Relaxed crystal structures

MnFe2B3 (Pnma), relaxed in r2SCAN:
{"group": "Pnma", "cell": {"a": 5.501, "b": 8.8, "c": 4.096}, "sites": [["Mn", "4c", 0.1761, 0.75, 0.1173], ["Fe", "8d", 0.1768, 0.0844, 0.1212], ["B", "4c", 0.0351, 0.75, 0.6121], ["B", "8d", 0.0358, 0.0823, 0.6146]]}

MnFe2B3 (C2), relaxed in r2SCAN:
{"group": "C2", "cell": {"a": 6.554, "b": 7.623, "c": 4.151, "beta": 108.21}, "sites": [["Fe", "2a", 0, 0.145, 0], ["Mn", "4c", 0.3327, 0.1469, 0.6659], ["Fe", "2b", 0, 0.3522, 0.5], ["Fe", "4c", 0.1669, 0.8528, 0.8335], ["B", "2a", 0, 0.4328, 0], ["B", "4c", 0.3338, 0.4329, 0.668], ["B", "2b", 0, 0.0653, 0.5], ["B", "4c", 0.1666, 0.5655, 0.8337]]}

MnFe2B3 (P21/c), relaxed in r2SCAN:
{"group": "P2_1/c", "cell": {"a": 7.148, "b": 5.498, "c": 5.032, "beta": 90.75}, "sites": [["Fe", "4e", 0.958, 0.1776, 0.1645], ["Fe", "4e", 0.6238, 0.1776, 0.4961], ["Mn", "4e", 0.2901, 0.1757, 0.8296], ["B", "4e", 0.1212, 0.0348, 0.4926], ["B", "4e", 0.7881, 0.0357, 0.8256], ["B", "4e", 0.4545, 0.0351, 0.16]]}

MnFe2B3 (P21/c), relaxed in r2SCAN:
{"group": "P2_1/n", "cell": {"a": 4.075, "b": 5.497, "c": 8.794, "beta": 89.94}, "sites": [["Mn", "4e", 0.1211, 0.177, 0.0841], ["Fe", "4e", 0.1193, 0.1784, 0.4189], ["Fe", "4e", 0.1211, 0.1765, 0.7472], ["B", "4e", 0.6166, 0.0329, 0.0841], ["B", "4e", 0.6144, 0.0371, 0.4165], ["B", "4e", 0.6148, 0.0349, 0.7491]]}

Sc2Fe3Be (P63/mmc), relaxed in r2SCAN:
{"group": "P6_3/mmc", "cell": {"a": 4.975, "c": 7.868}, "sites": [["Sc", "4f", "1/3", "2/3", 0.0632], ["Be", "2a", 0, 0, 0], ["Fe", "6h", 0.8327, 0.6654, 0.25]]}
